Relaxed surfaces of Pd7Mn2I (I4/mmm)

Miller indices refer to the conventional cell with roughly a = 4.0 Å, c = 44.1 Å. A slab's termination, or an adsorbate's site, needn't be the most stable one. Unless it was free, the lattice is the bulk crystal's, which may come from another functional.

A (001) slab (2 I, 4 Mn and 14 Pd atoms, net moment 0.5 μB), relaxed in r2SCAN:
20
Lattice="3.9622 0 0 0 3.9622 0 0 0 33.3303" pbc="T T F"
I 0 0 7.129
Pd 1.981 0 9.043
Pd 0 1.981 9.043
Pd 0 0 10.934
Mn 1.981 1.981 10.921
Pd 1.981 0 12.839
Pd 0 1.981 12.839
Pd 1.981 1.981 14.749
Mn 0 0 14.766
Pd 1.981 0 16.665
Pd 0 1.981 16.665
Mn 0 0 18.564
Pd 1.981 1.981 18.581
Pd 1.981 0 20.491
Pd 0 1.981 20.491
Pd 0 0 22.396
Mn 1.981 1.981 22.409
Pd 1.981 0 24.287
Pd 0 1.981 24.287
I 0 0 26.201
